Relaxed point defects in La3Ti20N30 (P2/m)

Each is one defect in a periodic cell, named by the atoms that it adds and removes. Nearby atoms may have rearranged, and its site needn't be the most stable one. Unless it was free, the lattice is the bulk crystal's, which may come from another functional.

One interstitial H atom (HLa6N60Ti40), relaxed in r2SCAN with the lattice free:
107
Lattice="-0.008 15.0147 -8.4008 -5.1852 -15.0147 16.792 0.032 -30.0294 33.6031" pbc="T T T"
N -0.014 9.023 -4.214
N -0.871 7.503 -2.022
N -1.753 3.035 1.919
Ti -0.871 -1.52 2.869
Ti -0.871 1.511 2.871
Ti -0.846 4.5 2.854
N 0.002 -2.999 4.193
N 0.001 -0.004 4.196
N -2.598 1.494 4.192
N 0 2.99 4.197
Ti -1.739 -3.002 5.525
Ti -1.75 -0.011 5.518
N -0.91 -4.502 6.455
N -0.847 -1.463 6.463
N -3.514 -0.007 6.456
N -0.846 1.456 6.466
La -2.589 -4.594 8.388
La 0.003 -0.008 8.397
N -1.747 -9.061 10.317
N -1.747 -5.963 10.317
N -4.28 -4.5 10.319
N -1.745 -3.044 10.32
Ti -0.863 -7.512 11.147
Ti -3.463 -2.999 11.248
Ti -3.488 -8.988 11.291
Ti -3.488 -6.036 11.291
Ti -0.838 -4.51 11.255
N -2.59 -10.527 12.595
N 0.001 -9.024 12.595
N -2.586 -7.512 12.596
N 0.001 -6 12.595
N -2.59 -4.497 12.595
Ti -1.74 -9.054 13.834
Ti -1.74 -5.97 13.834
Ti -1.722 -12.041 13.929
Ti -4.353 -10.527 13.906
Ti -4.313 -7.512 14.029
N -3.446 -11.987 14.857
N -0.913 -10.516 14.855
N -3.433 -9.068 14.852
N -0.859 -7.512 14.852
N -3.433 -5.956 14.852
H -0.798 -7.512 15.869
La -2.62 -10.479 16.787
N -4.34 -16.477 18.719
N -1.671 -15.02 18.728
N -4.34 -13.562 18.72
N -1.739 -11.985 18.72
N -4.277 -10.527 18.722
Ti -0.855 -16.535 19.673
Ti -3.438 -15.018 19.664
Ti -0.855 -13.505 19.67
Ti -3.451 -12.023 19.664
Ti -0.837 -10.514 19.658
N 0.016 -18.014 20.999
N -2.582 -16.519 20.994
N 0.017 -15.02 20.998
N -2.584 -13.524 20.995
N 0.018 -12.025 20.994
Ti -4.345 -19.512 22.307
Ti -1.714 -17.998 22.329
Ti -4.317 -16.53 22.309
Ti -1.734 -15.013 22.32
Ti -4.314 -13.503 22.315
N -0.905 -19.523 23.256
N -3.438 -18.052 23.258
N -0.83 -16.48 23.268
N -3.498 -15.017 23.258
N -0.831 -13.562 23.264
La -2.612 -19.56 25.187
La 0.019 -15.016 25.199
N -1.731 -24.074 27.106
N -1.731 -20.98 27.106
N -4.269 -19.512 27.122
N -1.731 -18.054 27.12
N -4.307 -22.527 27.185
Ti -0.851 -22.527 27.943
Ti -3.469 -24.004 28.089
Ti -3.469 -21.05 28.089
Ti -0.829 -19.525 28.058
Ti -3.443 -18.016 28.065
N -2.579 -25.557 29.388
N 0.018 -24.047 29.389
N -2.589 -22.527 29.39
N -2.579 -19.497 29.388
Ti -1.715 -27.037 30.727
Ti -4.329 -25.526 30.709
Ti -1.666 -24.007 30.666
Ti -1.666 -21.047 30.666
Ti -4.237 -22.527 30.79
N -3.423 -24.058 31.649
N -3.423 -20.996 31.649
N -3.428 -26.988 31.662
N -0.886 -25.537 31.658
La -2.565 -25.445 33.591
N -4.324 -31.491 35.522
N -1.655 -30.033 35.529
N -4.324 -28.576 35.521
N -4.256 -25.539 35.521
Ti -3.422 -30.035 36.466
Ti -3.439 -27.04 36.451
N -2.568 -31.529 37.797
Ti -4.321 -34.542 39.109
Ti -4.298 -31.551 39.117
Ti -4.301 -28.524 39.11
N -3.42 -33.081 40.063
N -4.294 -37.542 43.984
